Relaxed surfaces of Si5PdS12K2 (P4/nbm)

Miller indices refer to the conventional cell with roughly a = 8.0 Å, c = 34.6 Å. A slab's termination, or an adsorbate's site, needn't be the most stable one. Unless it was free, the lattice is the bulk crystal's, which may come from another functional.

A (100) slab (16 K, 8 Pd, 96 S and 40 Si atoms), relaxed in r2SCAN:
160
Lattice="7.9085 0 0 0 34.7812 0 0 0 29.7865" pbc="T T F"
S 2.837 1.428 7.642
S 5.072 33.354 7.642
S 4.838 7.557 7.732
S 3.07 27.224 7.732
S 2.712 10.445 7.795
S 5.039 13.205 7.788
S 2.792 16.008 7.832
S 5.117 18.773 7.832
S 2.869 21.576 7.788
S 5.196 24.336 7.795
S 2.457 4.851 7.888
S 5.452 29.93 7.888
Si 3.954 0 8.728
Pd 3.835 3.128 8.883
Si 3.837 9.004 8.911
Si 3.9 11.806 8.928
Si 4.008 22.975 8.928
Si 4.071 25.777 8.911
Pd 4.074 31.653 8.883
Si 3.709 6.097 8.955
K 7.718 6.406 9.012
Si 3.929 14.599 8.962
Si 3.954 17.391 8.969
Si 3.979 20.183 8.962
K 0.19 28.375 9.012
Si 4.199 28.684 8.955
K 0.181 2.299 9.139
K 7.728 32.482 9.139
S 5.096 1.416 9.847
S 2.812 33.366 9.847
S 5.061 10.378 10.013
S 2.848 24.404 10.013
S 4.966 4.889 10.099
S 2.665 7.687 10.106
S 2.795 13.2 10.112
S 5.091 15.982 10.104
S 2.818 18.799 10.104
S 5.114 21.581 10.112
S 5.243 27.094 10.106
S 2.942 29.892 10.099
S 1.015 4.888 11.716
S 6.894 29.893 11.716
S 6.607 7.65 11.811
S 1.032 10.403 11.79
S 6.692 13.216 11.782
S 1.114 15.975 11.763
S 6.794 18.806 11.763
S 1.216 21.565 11.782
S 6.876 24.378 11.79
S 1.302 27.131 11.811
S 1.128 1.409 11.944
S 6.78 33.373 11.944
K 4.092 2.236 12.755
K 3.816 32.545 12.755
Si 7.747 6.106 12.919
K 3.787 6.243 12.899
Si 7.779 9.023 12.938
Si 7.819 11.816 12.932
Si 7.858 14.603 12.911
Si 0 17.391 12.907
Si 0.051 20.178 12.911
Si 0.09 22.966 12.932
Si 0.13 25.758 12.938
K 4.122 28.539 12.899
Si 0.161 28.675 12.919
Pd 7.849 3.129 12.984
Pd 0.06 31.652 12.984
Si 0 0 13.066
S 6.738 16.018 14.049
S 1.171 18.763 14.049
S 6.576 4.856 14.091
S 0.989 7.613 14.068
S 6.661 10.439 14.083
S 1.073 13.201 14.064
S 6.835 21.58 14.064
S 1.247 24.342 14.083
S 6.92 27.168 14.068
S 1.332 29.925 14.091
S 6.802 1.426 14.176
S 1.107 33.356 14.176
S 2.848 1.426 15.61
S 5.061 33.356 15.61
S 2.622 4.856 15.695
S 4.943 7.613 15.718
S 2.707 10.439 15.704
S 5.027 13.201 15.722
S 2.784 16.018 15.738
S 5.125 18.763 15.738
S 2.881 21.58 15.722
S 5.202 24.342 15.704
S 2.966 27.168 15.718
S 5.286 29.925 15.695
Si 3.954 0 16.721
Pd 3.894 3.129 16.803
Si 3.824 9.023 16.849
Si 4.084 25.758 16.849
Pd 4.014 31.652 16.803
Si 3.793 6.106 16.868
K 7.741 6.243 16.888
Si 3.865 11.816 16.855
Si 3.904 14.603 16.875
Si 3.954 17.391 16.879
Si 4.005 20.178 16.875
Si 4.044 22.966 16.855
K 0.167 28.539 16.888
Si 4.116 28.675 16.868
K 0.138 2.236 17.031
K 7.771 32.545 17.031
S 5.083 1.409 17.842
S 2.826 33.373 17.842
S 2.652 7.65 17.976
S 4.986 10.403 17.996
S 2.738 13.216 18.005
S 5.069 15.975 18.023
S 2.84 18.806 18.023
S 5.171 21.565 18.005
S 2.922 24.378 17.996
S 5.256 27.131 17.976
S 4.969 4.888 18.07
S 2.94 29.893 18.07
S 1.012 4.889 19.688
S 6.62 7.687 19.681
S 6.749 13.2 19.675
S 1.136 15.982 19.683
S 6.772 18.799 19.683
S 1.16 21.581 19.675
S 1.289 27.094 19.681
S 6.897 29.892 19.688
S 1.106 10.378 19.774
S 6.802 24.404 19.774
S 1.142 1.416 19.939
S 6.767 33.366 19.939
K 4.135 2.299 20.648
K 3.773 32.482 20.648
Si 7.664 6.097 20.832
K 3.764 6.406 20.774
Si 7.883 14.599 20.824
Si 0 17.391 20.818
Si 0.025 20.183 20.824
K 4.144 28.375 20.774
Si 0.245 28.684 20.832
Pd 7.789 3.128 20.903
Si 7.791 9.004 20.876
Si 7.854 11.806 20.858
Si 0.054 22.975 20.858
Si 0.117 25.777 20.876
Pd 0.119 31.653 20.903
Si 0 0 21.058
S 6.411 4.851 21.898
S 1.498 29.93 21.898
S 6.666 10.445 21.991
S 1.085 13.205 21.999
S 6.746 16.008 21.954
S 1.163 18.773 21.954
S 6.823 21.576 21.999
S 1.242 24.336 21.991
S 6.791 1.428 22.144
S 0.884 7.557 22.054
S 7.025 27.224 22.054
S 1.118 33.354 22.144
